Relaxed structures from a DFT study of the reaction O-H* + Hf(NEtMe)4 → O-Hf(NEtMe)3* + HNEtMe (first ligand exchange) on hydroxylated monoclinic ZrO2(-111), with 2.3 terminal OH, 2.3 bridging OH and 2.3 H2O per nm²

They can include metastable forms and reference structures, such as a clean host or a free molecule. Learned potentials proposed many of the starting structures, and made any amorphous part.

A slab (H24O84Zr36), relaxed in r2SCAN+rVV10 with the first 54 atoms held:
144
Lattice="11.9703 0 0 -4.9808 11.1149 0 0 0 30" pbc="T T F"
H 5.86 0.413 6.001
H 0.212 4.119 6
H 6.529 7.819 6
H 2.756 1.686 6.136
H 9.077 5.382 6.142
H 3.428 9.094 6.138
O 3.111 2.58 6.241
H 2.304 3.185 6.204
O -2.541 6.278 6.242
H 8.622 6.88 6.203
O 3.781 9.988 6.242
H 2.974 10.592 6.203
O 6.649 0.411 6.551
O 0.999 4.117 6.552
O 7.317 7.815 6.551
H 7.423 2.475 6.791
H 1.771 6.178 6.793
H -3.879 9.885 6.791
O 7.936 3.178 7.227
O 2.284 6.882 7.227
O -3.366 10.587 7.227
O 10.723 0.509 7.805
O 5.073 4.215 7.805
O -0.578 7.92 7.805
O 4.259 0.51 7.94
O -1.391 4.214 7.941
O 4.928 7.92 7.941
Zr 9.599 2.321 8.351
Zr 3.822 2.596 8.441
Zr 3.948 6.026 8.35
Zr -1.828 6.301 8.441
Zr -1.702 9.731 8.35
Zr 4.492 10.006 8.441
O 8.315 0.715 8.514
O 2.665 4.42 8.515
O -2.986 8.125 8.513
Zr 6.312 0.16 8.611
O 1.773 2 8.566
Zr 0.662 3.865 8.612
O 8.094 5.705 8.568
Zr 6.982 7.569 8.611
O 2.442 9.41 8.565
Zr 0.514 0.441 8.912
Zr 6.833 4.146 8.912
Zr 1.183 7.851 8.912
O 5.869 2.146 9.228
O 0.219 5.851 9.228
O 6.539 9.556 9.228
O -0.573 2.288 9.497
O 5.747 5.994 9.497
O 0.096 9.698 9.497
O 8.567 3.174 9.825
O 2.917 6.88 9.825
O -2.733 10.584 9.825
O 3.771 2.894 10.494
O -1.879 6.599 10.494
O 4.441 10.303 10.494
O 6.674 0.198 10.878
O 1.024 3.903 10.879
O 7.344 7.608 10.879
O 0.222 0.334 11.048
O 6.541 4.039 11.048
O 0.891 7.744 11.048
Zr 5.516 2.042 11.401
Zr -0.134 5.748 11.401
Zr 6.186 9.452 11.401
O 4.249 0.457 11.66
Zr -0.256 2.344 11.66
O -1.401 4.162 11.66
Zr 6.064 6.049 11.66
O 4.919 7.867 11.66
Zr 0.414 9.754 11.66
O 9.736 1.735 11.839
Zr 8.588 3.556 11.846
O 4.086 5.44 11.839
Zr 2.938 7.261 11.846
O -1.564 9.145 11.839
Zr -2.713 10.966 11.846
Zr 8.471 0.149 12.078
Zr 2.82 3.854 12.078
Zr -2.83 7.559 12.078
O 1.788 1.858 12.449
O 8.108 5.563 12.449
O 2.458 9.268 12.449
O 7.31 1.997 12.612
O 1.659 5.702 12.612
O -3.991 9.407 12.612
O 4.569 3.004 12.986
O -1.082 6.709 12.986
O 5.238 10.414 12.986
O -0.25 2.696 13.691
O 6.069 6.401 13.691
O 0.419 10.106 13.69
O 8.911 3.608 14.003
O 3.26 7.313 14.003
O -2.39 11.018 14.003
O 8.116 0.043 14.238
O 2.466 3.748 14.238
O -3.184 7.453 14.238
Zr 1.501 1.75 14.591
Zr 7.821 5.455 14.591
Zr 2.17 9.161 14.591
O 0.247 0.187 14.941
Zr 7.671 2.023 14.867
O 6.567 3.892 14.942
Zr 2.02 5.728 14.868
O 0.917 7.597 14.942
Zr -3.63 9.432 14.867
O 5.663 1.469 14.954
Zr 4.514 3.301 15.033
O 0.012 5.174 14.955
Zr -1.137 7.006 15.033
O 6.332 8.879 14.954
Zr 5.184 10.711 15.033
Zr -1.272 3.579 15.163
Zr 5.048 7.284 15.162
Zr -0.602 10.989 15.162
O 9.719 1.677 15.553
O 4.069 5.381 15.553
O -1.581 9.086 15.554
O 3.262 1.687 15.693
O -2.389 5.392 15.693
O 3.932 9.098 15.692
O 0.403 2.73 16.272
O 6.723 6.436 16.272
O 1.073 10.142 16.272
H 0.916 3.44 16.699
H 7.236 7.147 16.698
H 1.586 10.854 16.697
O 7.321 1.734 16.925
O 1.67 5.44 16.925
O -3.981 9.144 16.925
O 5.217 3.296 17.244
O -0.434 7 17.244
O 5.887 10.707 17.244
H 6.017 2.686 17.279
H 0.368 6.391 17.279
H 6.687 10.096 17.279
H 11.231 0.482 17.352
H 5.579 4.186 17.355
H -0.073 7.891 17.355
H 8.11 1.724 17.476
H 2.459 5.433 17.476
H -3.192 9.137 17.475

A slab (C12H56HfN4O84Zr36), relaxed in r2SCAN+rVV10 with the first 54 atoms held:
193
Lattice="11.9703 0 0 -4.9808 11.1149 0 0 0 30" pbc="T T F"
H 5.86 0.413 6.001
H 0.212 4.119 6
H 6.529 7.819 6
H 2.756 1.686 6.136
H 9.077 5.382 6.142
H 3.428 9.094 6.138
O 3.111 2.58 6.241
H 2.304 3.185 6.204
O -2.541 6.278 6.242
H 8.622 6.88 6.203
O 3.781 9.988 6.242
H 2.974 10.592 6.203
O 6.649 0.411 6.551
O 0.999 4.117 6.552
O 7.317 7.815 6.551
H 7.423 2.475 6.791
H 1.771 6.178 6.793
H -3.879 9.885 6.791
O 7.936 3.178 7.227
O 2.284 6.882 7.227
O -3.366 10.587 7.227
O 10.723 0.509 7.805
O 5.073 4.215 7.805
O -0.578 7.92 7.805
O 4.259 0.51 7.94
O -1.391 4.214 7.941
O 4.928 7.92 7.941
Zr 9.599 2.321 8.351
Zr 3.822 2.596 8.441
Zr 3.948 6.026 8.35
Zr -1.828 6.301 8.441
Zr -1.702 9.731 8.35
Zr 4.492 10.006 8.441
O 8.315 0.715 8.514
O 2.665 4.42 8.515
O -2.986 8.125 8.513
Zr 6.312 0.16 8.611
O 1.773 2 8.566
Zr 0.662 3.865 8.612
O 8.094 5.705 8.568
Zr 6.982 7.569 8.611
O 2.442 9.41 8.565
Zr 0.514 0.441 8.912
Zr 6.833 4.146 8.912
Zr 1.183 7.851 8.912
O 5.869 2.146 9.228
O 0.219 5.851 9.228
O 6.539 9.556 9.228
O -0.573 2.288 9.497
O 5.747 5.994 9.497
O 0.096 9.698 9.497
O 8.567 3.174 9.825
O 2.917 6.88 9.825
O -2.733 10.584 9.825
O 3.771 2.889 10.493
O -1.88 6.594 10.499
O 4.44 10.302 10.492
O 6.673 0.201 10.876
O 1.022 3.912 10.886
O 7.346 7.604 10.884
O 0.219 0.334 11.048
O 6.538 4.037 11.047
O 0.893 7.741 11.05
Zr 5.52 2.04 11.401
Zr -0.147 5.753 11.409
Zr 6.191 9.454 11.401
O 4.249 0.458 11.657
Zr -0.259 2.348 11.669
O -1.404 4.161 11.667
Zr 6.064 6.046 11.659
O 4.921 7.868 11.659
Zr 0.411 9.756 11.661
O 9.734 1.738 11.837
O 4.076 5.438 11.827
Zr 2.946 7.269 11.835
O -1.562 9.143 11.838
Zr -2.713 10.964 11.845
Zr 8.587 3.553 11.85
Zr 8.47 0.152 12.074
Zr 2.824 3.843 12.07
Zr -2.823 7.555 12.092
O 1.782 1.859 12.438
O 2.458 9.272 12.439
O 8.102 5.557 12.451
O 7.307 1.999 12.614
O 1.661 5.703 12.636
O -3.985 9.406 12.609
O 4.568 3.001 12.99
O -1.072 6.699 13.001
O 5.239 10.427 12.976
O -0.257 2.689 13.708
O 6.035 6.359 13.69
O 0.425 10.117 13.689
O 8.908 3.601 14.019
O 3.26 7.318 13.981
O -2.393 11.036 13.996
O 8.113 0.044 14.231
O 2.46 3.738 14.232
O -3.204 7.436 14.233
Zr 1.498 1.736 14.582
Zr 7.809 5.455 14.589
Zr 2.17 9.167 14.578
Zr 2.016 5.731 14.791
Zr 7.668 2.02 14.877
O 6.309 8.862 14.892
Zr -3.635 9.417 14.868
O 0.251 0.162 14.951
O 5.658 1.469 14.967
Zr 4.508 3.295 15.038
O 6.556 3.891 14.961
O 0.04 5.153 15.024
O 0.937 7.585 14.971
Zr 5.183 10.705 15.023
Zr -1.152 7.008 15.086
Zr -1.28 3.57 15.202
Zr 5.041 7.289 15.159
Zr -0.616 10.988 15.166
O -1.579 9.089 15.457
O 9.718 1.658 15.555
O 3.986 5.388 15.581
O 3.258 1.692 15.695
O -2.392 5.398 15.678
O 3.927 9.102 15.678
O 0.411 2.649 16.274
O 6.707 6.461 16.252
O 1.089 10.135 16.259
H 7.219 7.206 16.64
H 1.595 10.842 16.7
H 0.93 3.284 16.785
O 7.328 1.747 16.939
O -3.997 8.98 16.873
O 1.607 5.491 17.05
H 0.097 7.907 17.098
O -0.496 7.146 17.202
H 6.689 9.959 17.241
O 5.913 10.608 17.234
H 6.017 2.7 17.289
O 5.203 3.293 17.258
H 0.786 6.033 17.261
H 11.301 0.362 17.358
H 5.543 4.188 17.393
H 8.125 1.756 17.479
H -3.272 8.874 17.534
H 10.144 3.802 17.562
H 2.257 5.726 17.723
H 2.845 7.686 17.692
H 8.036 4.886 17.866
H -0.663 9.773 17.869
H -2.152 10.716 17.91
C -1.452 10.126 18.54
C -1.517 4.123 18.595
H -0.432 4.283 18.554
C 3.032 7.997 18.725
H 3.631 8.909 18.666
C 8.361 5.282 18.84
N -2.168 5.354 18.915
H 7.924 6.281 18.939
H 1.143 8.982 18.868
H 4.653 0.788 19.041
N -2.143 8.961 19.08
H 10.702 2.051 19.177
H 3.631 7.235 19.229
Hf -1.175 7.1 19.377
H -3.901 10.093 19.415
H 9.093 2.695 19.524
C 10.158 2.937 19.512
C 1.712 8.251 19.458
H 7.91 4.655 19.624
C -0.835 11.083 19.558
N 0.889 7.079 19.702
C -3.267 9.351 19.926
H 8.078 8.485 20.15
H 3.389 0.411 20.208
H -0.104 10.571 20.187
H 2.378 5.687 20.348
H 1.946 8.752 20.415
H 10.461 3.164 20.536
C 1.465 6.196 20.696
H -2.96 9.785 20.885
H 0.75 5.415 20.967
H 8.994 5.365 21.415
N -1.669 6.969 21.38
H 1.731 6.731 21.623
H -0.642 8.787 21.636
C -2.466 6.018 22.126
C -1.125 8.007 22.236
H -0.903 4.582 22.572
H 8.719 6.548 22.693
H -1.911 8.496 22.833
H -0.367 7.637 22.941
C -1.674 5.147 23.102
H 9.637 4.436 23.605
H -1.182 5.742 23.873

A slab (C12H56HfN4O84Zr36), relaxed in r2SCAN+rVV10 with the first 54 atoms held:
193
Lattice="11.9703 0 0 -4.9808 11.1149 0 0 0 30" pbc="T T F"
H 5.86 0.413 6.001
H 0.212 4.119 6
H 6.529 7.819 6
H 2.756 1.686 6.136
H 9.077 5.382 6.142
H 3.428 9.094 6.138
O 3.111 2.58 6.241
H 2.304 3.185 6.204
O -2.541 6.278 6.242
H 8.622 6.88 6.203
O 3.781 9.988 6.242
H 2.974 10.592 6.203
O 6.649 0.411 6.551
O 0.999 4.117 6.552
O 7.317 7.815 6.551
H 7.423 2.475 6.791
H 1.771 6.178 6.793
H -3.879 9.885 6.791
O 7.936 3.178 7.227
O 2.284 6.882 7.227
O -3.366 10.587 7.227
O 10.723 0.509 7.805
O 5.073 4.215 7.805
O -0.578 7.92 7.805
O 4.259 0.51 7.94
O -1.391 4.214 7.941
O 4.928 7.92 7.941
Zr 9.599 2.321 8.351
Zr 3.822 2.596 8.441
Zr 3.948 6.026 8.35
Zr -1.828 6.301 8.441
Zr -1.702 9.731 8.35
Zr 4.492 10.006 8.441
O 8.315 0.715 8.514
O 2.665 4.42 8.515
O -2.986 8.125 8.513
Zr 6.312 0.16 8.611
O 1.773 2 8.566
Zr 0.662 3.865 8.612
O 8.094 5.705 8.568
Zr 6.982 7.569 8.611
O 2.442 9.41 8.565
Zr 0.514 0.441 8.912
Zr 6.833 4.146 8.912
Zr 1.183 7.851 8.912
O 5.869 2.146 9.228
O 0.219 5.851 9.228
O 6.539 9.556 9.228
O -0.573 2.288 9.497
O 5.747 5.994 9.497
O 0.096 9.698 9.497
O 8.567 3.174 9.825
O 2.917 6.88 9.825
O -2.733 10.584 9.825
O 3.772 2.888 10.491
O -1.881 6.596 10.498
O 4.44 10.301 10.494
O 6.674 0.2 10.877
O 1.021 3.912 10.885
O 7.346 7.604 10.884
O 0.218 0.332 11.048
O 6.539 4.036 11.047
O 0.893 7.745 11.048
Zr 5.522 2.038 11.4
Zr -0.148 5.754 11.407
Zr 6.192 9.454 11.401
O 4.249 0.457 11.658
Zr -0.26 2.347 11.666
O -1.405 4.16 11.662
Zr 6.064 6.047 11.66
O 4.922 7.868 11.656
Zr 0.411 9.757 11.666
O 9.734 1.735 11.837
O 4.078 5.441 11.829
Zr 2.946 7.274 11.833
O -1.561 9.142 11.84
Zr -2.712 10.961 11.846
Zr 8.587 3.551 11.85
Zr 8.47 0.15 12.078
Zr 2.824 3.847 12.062
Zr -2.824 7.554 12.092
O 1.784 1.857 12.432
O 2.455 9.273 12.443
O 8.102 5.556 12.452
O 7.307 1.996 12.617
O 1.661 5.712 12.625
O -3.985 9.404 12.611
O 4.572 3.002 12.983
O -1.075 6.698 12.999
O 5.237 10.417 12.983
O -0.258 2.688 13.701
O 6.039 6.369 13.693
O 0.424 10.119 13.698
O 8.911 3.598 14.017
O 3.263 7.322 13.981
O -2.389 11.028 14.004
O 8.113 0.041 14.238
O 2.458 3.75 14.213
O -3.204 7.437 14.235
Zr 1.496 1.738 14.569
Zr 7.812 5.454 14.589
Zr 2.168 9.165 14.584
Zr 2.016 5.734 14.78
O 0.253 0.162 14.945
Zr 7.672 2.018 14.881
O 6.318 8.861 14.922
Zr -3.628 9.415 14.873
O 5.663 1.47 14.981
Zr 4.509 3.306 15.025
O 6.559 3.891 14.953
O 0.04 5.148 15.009
O 0.935 7.583 14.97
Zr 5.187 10.702 15.029
Zr -1.149 7.006 15.085
Zr -1.278 3.572 15.197
Zr 5.041 7.288 15.165
Zr -0.612 10.996 15.181
O -1.57 9.078 15.466
O 9.723 1.652 15.551
O 3.99 5.391 15.577
O 3.256 1.725 15.657
O -2.393 5.396 15.673
O 3.926 9.096 15.691
O 0.418 2.649 16.268
O 6.707 6.448 16.263
O 1.086 10.122 16.271
H 7.223 7.178 16.666
H 1.597 10.823 16.712
H 0.948 3.29 16.76
O 7.334 1.776 16.946
O -3.957 9.022 16.899
O 1.617 5.486 17.021
H 0.054 7.865 17.139
H 0.788 6.024 17.236
O -0.502 7.073 17.208
O 5.931 10.632 17.24
H 11.32 0.39 17.331
H 6.021 2.724 17.285
O 5.197 3.304 17.254
H 6.709 9.988 17.256
H -2.015 10.733 17.289
H 5.521 4.205 17.392
H 8.129 1.785 17.488
H 9.926 3.727 17.478
H -3.22 8.912 17.538
H 2.278 5.739 17.677
H 4.321 0.624 17.939
H 2.827 7.804 17.864
H 7.928 4.87 17.994
C -1.497 11.08 18.191
H -0.515 4.174 18.276
C -1.584 4.016 18.461
H -0.174 9.442 18.459
H 2.76 0.582 18.728
H 10.658 1.915 18.921
N -2.176 5.24 18.901
C 3.134 7.688 18.908
C 8.35 5.203 18.956
H 3.619 6.714 19.042
C -1.028 9.873 18.996
H 3.89 8.453 19.101
H 7.951 6.205 19.15
N -2.031 8.837 19.211
C 10.215 2.804 19.376
Hf -1.139 6.942 19.415
H -3.784 10.022 19.473
H 9.16 2.593 19.567
H 1.477 8.823 19.643
H 7.956 4.546 19.745
N 0.922 6.812 19.735
C 1.93 7.847 19.846
H 2.131 5.046 19.916
C -3.138 9.322 20.021
H -0.633 10.246 19.96
H -1.27 2.976 20.338
H -3.76 8.486 20.345
C 1.306 5.588 20.412
H 0.463 4.888 20.455
H 2.303 7.897 20.883
H -2.784 9.841 20.924
N -1.631 6.708 21.414
H 9.553 4.778 21.455
H 1.62 5.771 21.452
H -0.679 8.543 21.677
C -2.125 5.567 22.148
C -1.049 7.71 22.292
H -1.357 5.152 22.825
H 8.97 5.799 22.772
H -0.159 7.3 22.805
H -2.923 8.621 22.904
C -1.992 8.275 23.355
H -1.524 9.115 23.873
H -2.239 7.523 24.106

A slab (C12H56HfN4O84Zr36), relaxed in r2SCAN+rVV10 with the first 54 atoms held:
193
Lattice="11.9703 0 0 -4.9808 11.1149 0 0 0 30" pbc="T T F"
H 5.86 0.413 6.001
H 0.212 4.119 6
H 6.529 7.819 6
H 2.756 1.686 6.136
H 9.077 5.382 6.142
H 3.428 9.094 6.138
O 3.111 2.58 6.241
H 2.304 3.185 6.204
O -2.541 6.278 6.242
H 8.622 6.88 6.203
O 3.781 9.988 6.242
H 2.974 10.592 6.203
O 6.649 0.411 6.551
O 0.999 4.117 6.552
O 7.317 7.815 6.551
H 7.423 2.475 6.791
H 1.771 6.178 6.793
H -3.879 9.885 6.791
O 7.936 3.178 7.227
O 2.284 6.882 7.227
O -3.366 10.587 7.227
O 10.723 0.509 7.805
O 5.073 4.215 7.805
O -0.578 7.92 7.805
O 4.259 0.51 7.94
O -1.391 4.214 7.941
O 4.928 7.92 7.941
Zr 9.599 2.321 8.351
Zr 3.822 2.596 8.441
Zr 3.948 6.026 8.35
Zr -1.828 6.301 8.441
Zr -1.702 9.731 8.35
Zr 4.492 10.006 8.441
O 8.315 0.715 8.514
O 2.665 4.42 8.515
O -2.986 8.125 8.513
Zr 6.312 0.16 8.611
O 1.773 2 8.566
Zr 0.662 3.865 8.612
O 8.094 5.705 8.568
Zr 6.982 7.569 8.611
O 2.442 9.41 8.565
Zr 0.514 0.441 8.912
Zr 6.833 4.146 8.912
Zr 1.183 7.851 8.912
O 5.869 2.146 9.228
O 0.219 5.851 9.228
O 6.539 9.556 9.228
O -0.573 2.288 9.497
O 5.747 5.994 9.497
O 0.096 9.698 9.497
O 8.567 3.174 9.825
O 2.917 6.88 9.825
O -2.733 10.584 9.825
O 3.77 2.884 10.496
O -1.882 6.589 10.5
O 4.439 10.298 10.491
O 6.672 0.202 10.876
O 1.02 3.912 10.887
O 7.346 7.603 10.886
O 0.218 0.333 11.047
O 6.538 4.036 11.047
O 0.892 7.739 11.049
Zr 5.519 2.039 11.404
Zr -0.147 5.752 11.408
Zr 6.191 9.454 11.401
O 4.25 0.457 11.667
Zr -0.26 2.347 11.67
O -1.405 4.161 11.673
Zr 6.063 6.045 11.662
O 4.923 7.867 11.664
Zr 0.412 9.752 11.658
O 9.732 1.739 11.835
O 4.074 5.437 11.821
Zr 2.948 7.268 11.834
O -1.564 9.142 11.833
Zr -2.713 10.964 11.843
Zr 8.585 3.555 11.851
Zr 8.47 0.151 12.072
Zr 2.824 3.842 12.072
Zr -2.824 7.553 12.094
O 1.78 1.858 12.439
O 2.46 9.271 12.435
O 8.097 5.555 12.46
O 7.307 2 12.616
O 1.662 5.702 12.635
O -3.984 9.408 12.607
O 4.574 3.013 12.994
O -1.069 6.703 13.001
O 5.24 10.43 12.972
O -0.263 2.682 13.709
O 6.022 6.335 13.698
O 0.42 10.087 13.685
O 8.889 3.597 14.024
O 3.258 7.32 13.979
O -2.396 11.037 13.997
O 8.111 0.035 14.227
O 2.456 3.73 14.232
O -3.207 7.435 14.231
Zr 1.495 1.737 14.583
Zr 7.799 5.455 14.605
Zr 2.172 9.159 14.577
Zr 2.013 5.728 14.785
O 5.652 1.453 14.919
Zr 7.661 2.011 14.875
O 6.305 8.863 14.883
Zr -3.638 9.418 14.863
O 0.248 0.164 14.951
Zr 4.519 3.305 15.045
O 6.552 3.878 15.038
O 0.036 5.147 15.02
O 0.94 7.578 14.989
Zr 5.18 10.7 15.02
Zr -1.153 7.006 15.086
Zr -1.288 3.569 15.199
Zr 5.042 7.283 15.17
Zr -0.614 10.98 15.151
O -1.582 9.085 15.458
O 9.709 1.655 15.553
O 3.974 5.387 15.568
O 3.252 1.691 15.715
O -2.394 5.402 15.669
O 3.927 9.096 15.683
O 6.731 6.495 16.237
O 0.403 2.651 16.277
O 1.091 10.142 16.252
H 7.237 7.242 16.628
H 1.604 10.858 16.673
H 0.917 3.309 16.765
O 7.307 1.664 16.932
O -3.997 9.004 16.873
O 1.612 5.448 17.05
H 0.121 7.859 17.107
O -0.498 7.119 17.207
H 6.686 9.97 17.24
O 5.906 10.615 17.232
H 11.292 0.372 17.345
H 6 2.564 17.284
O 5.115 3.052 17.277
H 0.797 5.99 17.275
H 8.1 1.69 17.479
H 10.002 3.812 17.502
H -3.271 8.896 17.532
H 4.484 2.447 17.686
H 2.286 5.687 17.699
H 2.827 7.643 17.694
H -0.583 9.681 17.884
H -2.016 10.703 17.856
H 7.927 4.895 17.977
H -0.487 4.297 18.366
C -1.563 4.127 18.503
C -1.367 10.092 18.524
C 3.03 7.896 18.739
H 3.682 8.773 18.717
C 8.334 5.282 18.922
N -2.19 5.35 18.891
H 1.191 8.967 18.91
H 4.94 0.615 19.023
H 10.686 2.039 19.003
H 7.91 6.283 19.061
N -2.135 8.988 19.079
H 3.585 7.08 19.209
H -3.87 10.178 19.326
C 10.209 2.926 19.427
Hf -1.212 7.1 19.37
C 1.727 8.202 19.485
C -0.721 11.041 19.535
H 9.15 2.704 19.57
H 7.942 4.658 19.738
N 0.847 7.072 19.725
C -3.247 9.466 19.891
H 3.52 0.518 20.076
H 8.089 8.633 20.192
H 2.235 5.56 20.328
H -0.128 10.488 20.267
H -1.322 3.118 20.407
H 1.992 8.677 20.447
C 1.383 6.148 20.705
H -2.92 9.975 20.807
H 0.614 5.432 21.01
H 9.49 4.961 21.412
N -1.734 6.908 21.367
H 1.73 6.664 21.614
H -0.844 8.768 21.659
C -2.251 5.774 22.099
C -1.225 7.935 22.265
H 8.803 6.005 22.66
H -1.518 5.398 22.835
H -0.358 7.549 22.832
H -3.157 8.796 22.768
C -2.239 8.485 23.27
H -1.822 9.347 23.795
H -2.501 7.739 24.021

A slab (C12H56HfN4O84Zr36), relaxed in r2SCAN+rVV10 with the first 54 atoms held:
193
Lattice="11.9703 0 0 -4.9808 11.1149 0 0 0 30" pbc="T T F"
H 5.86 0.413 6.001
H 0.212 4.119 6
H 6.529 7.819 6
H 2.756 1.686 6.136
H 9.077 5.382 6.142
H 3.428 9.094 6.138
O 3.111 2.58 6.241
H 2.304 3.185 6.204
O -2.541 6.278 6.242
H 8.622 6.88 6.203
O 3.781 9.988 6.242
H 2.974 10.592 6.203
O 6.649 0.411 6.551
O 0.999 4.117 6.552
O 7.317 7.815 6.551
H 7.423 2.475 6.791
H 1.771 6.178 6.792
H -3.879 9.885 6.791
O 7.936 3.178 7.227
O 2.284 6.882 7.227
O -3.366 10.587 7.227
O 10.723 0.509 7.805
O 5.073 4.215 7.805
O -0.578 7.92 7.805
O 4.259 0.51 7.94
O -1.391 4.214 7.941
O 4.928 7.92 7.941
Zr 9.599 2.321 8.351
Zr 3.822 2.596 8.441
Zr 3.948 6.026 8.35
Zr -1.828 6.301 8.441
Zr -1.702 9.731 8.35
Zr 4.492 10.006 8.441
O 8.315 0.715 8.514
O 2.665 4.42 8.515
O -2.986 8.125 8.513
Zr 6.312 0.16 8.612
O 1.773 2 8.566
Zr 0.662 3.864 8.612
O 8.094 5.704 8.568
Zr 6.982 7.569 8.612
O 2.442 9.41 8.565
Zr 0.514 0.441 8.912
Zr 6.834 4.146 8.912
Zr 1.183 7.85 8.912
O 5.869 2.146 9.228
O 0.219 5.851 9.228
O 6.539 9.556 9.228
O -0.573 2.288 9.497
O 5.747 5.994 9.497
O 0.096 9.698 9.497
O 8.567 3.174 9.825
O 2.917 6.88 9.825
O -2.733 10.584 9.825
O 3.768 2.886 10.495
O -1.881 6.593 10.496
O 4.44 10.296 10.492
O 6.671 0.198 10.879
O 1.022 3.903 10.88
O 7.343 7.606 10.882
O 0.221 0.331 11.047
O 6.541 4.041 11.048
O 0.889 7.74 11.048
Zr 5.514 2.042 11.401
Zr -0.134 5.747 11.401
Zr 6.188 9.45 11.4
O 4.25 0.456 11.672
Zr -0.258 2.341 11.66
O -1.401 4.163 11.667
Zr 6.062 6.05 11.67
O 4.92 7.867 11.67
Zr 0.412 9.75 11.659
O 9.733 1.736 11.832
Zr 8.588 3.561 11.843
O 4.083 5.439 11.831
Zr 2.94 7.258 11.848
O -1.569 9.142 11.831
Zr -2.713 10.962 11.846
Zr 8.471 0.148 12.068
Zr 2.819 3.853 12.077
Zr -2.831 7.556 12.082
O 1.786 1.853 12.447
O 2.457 9.265 12.443
O 8.104 5.563 12.457
O 7.309 2.003 12.607
O 1.66 5.701 12.615
O -3.991 9.406 12.616
O 4.577 3.021 12.983
O -1.077 6.714 12.989
O 5.246 10.421 12.979
O -0.263 2.678 13.69
O 6.059 6.383 13.706
O 0.404 10.067 13.691
O 8.897 3.606 14.002
O 3.26 7.311 14.012
O -2.391 11.013 14.007
O 8.114 0.042 14.213
O 2.453 3.73 14.226
O -3.185 7.448 14.24
Zr 1.498 1.749 14.589
Zr 7.811 5.453 14.604
Zr 2.165 9.153 14.583
Zr 7.662 2.01 14.845
O 5.654 1.446 14.897
O 0.007 5.163 14.945
Zr 2.022 5.711 14.864
Zr -3.63 9.429 14.87
O 0.248 0.184 14.954
Zr 4.523 3.308 15.027
O 6.572 3.874 15.018
Zr -1.134 6.996 15.033
O 0.925 7.579 14.973
O 6.329 8.878 14.957
Zr 5.18 10.716 15.021
Zr -1.281 3.574 15.159
Zr 5.047 7.29 15.191
Zr -0.603 10.978 15.161
O 4.07 5.35 15.5
O 9.703 1.677 15.559
O -1.586 9.073 15.561
O 3.255 1.687 15.705
O -2.389 5.39 15.696
O 3.929 9.125 15.664
O 0.395 2.741 16.267
O 6.76 6.467 16.257
O 1.08 10.137 16.261
H 0.905 3.478 16.661
H 7.266 7.187 16.677
H 1.599 10.866 16.658
O 7.279 1.582 16.886
O 1.69 5.332 16.919
O -3.983 9.156 16.936
H 6.028 2.506 17.214
O 5.878 10.71 17.25
O 5.155 3.036 17.258
H 0.373 6.335 17.284
H 3.934 6.82 17.345
O -0.408 6.965 17.261
H -0.014 7.846 17.341
H 6.695 10.12 17.277
H 11.197 0.495 17.356
H 8.049 1.629 17.461
H 2.473 5.276 17.483
H -3.186 9.157 17.476
H 4.486 2.408 17.677
H 7.085 4.532 17.95
H 5.009 8.156 17.928
H 3.772 0.028 18.021
H 1.872 1.634 18.074
C 4.276 7.396 18.214
H 8.509 3.562 18.325
H 3.403 7.933 18.589
H 6.131 0.628 18.838
C 7.699 4.163 18.774
H 5.813 6.049 18.813
C 3.985 0.398 19.05
C 2.266 2.059 19.007
H 2.05 3.132 18.978
N 3.698 1.815 19.138
H 8.182 5.034 19.238
C 4.868 6.421 19.223
H 0.634 10.114 19.272
C 5.413 0.059 19.434
H 2.056 6.139 19.529
N 4.016 5.287 19.552
N 6.918 3.376 19.713
H -1.694 10.95 19.692
H 1.702 1.622 19.845
Hf 4.869 3.431 19.816
H 8.298 1.815 19.984
H 5.12 6.984 20.138
C 2.784 5.681 20.212
H 5.587 0.284 20.489
C 7.751 2.564 20.588
H 2.299 4.812 20.667
H 9.496 3.855 20.794
H 2.974 6.406 21.019
H 7.097 1.999 21.259
C 8.767 3.341 21.422
H 3.51 1.281 21.591
H 6.32 5.228 21.629
N 4.608 3.061 21.816
H 8.273 4.085 22.047
H 9.315 2.657 22.073
H 4.772 5.838 22.23
C 3.997 1.867 22.369
C 5.643 5.234 22.487
H 4.739 1.221 22.868
C 5.23 3.828 22.886
H 3.241 2.121 23.127
H 6.109 3.284 23.275
H 6.164 5.721 23.314
H 4.529 3.896 23.733
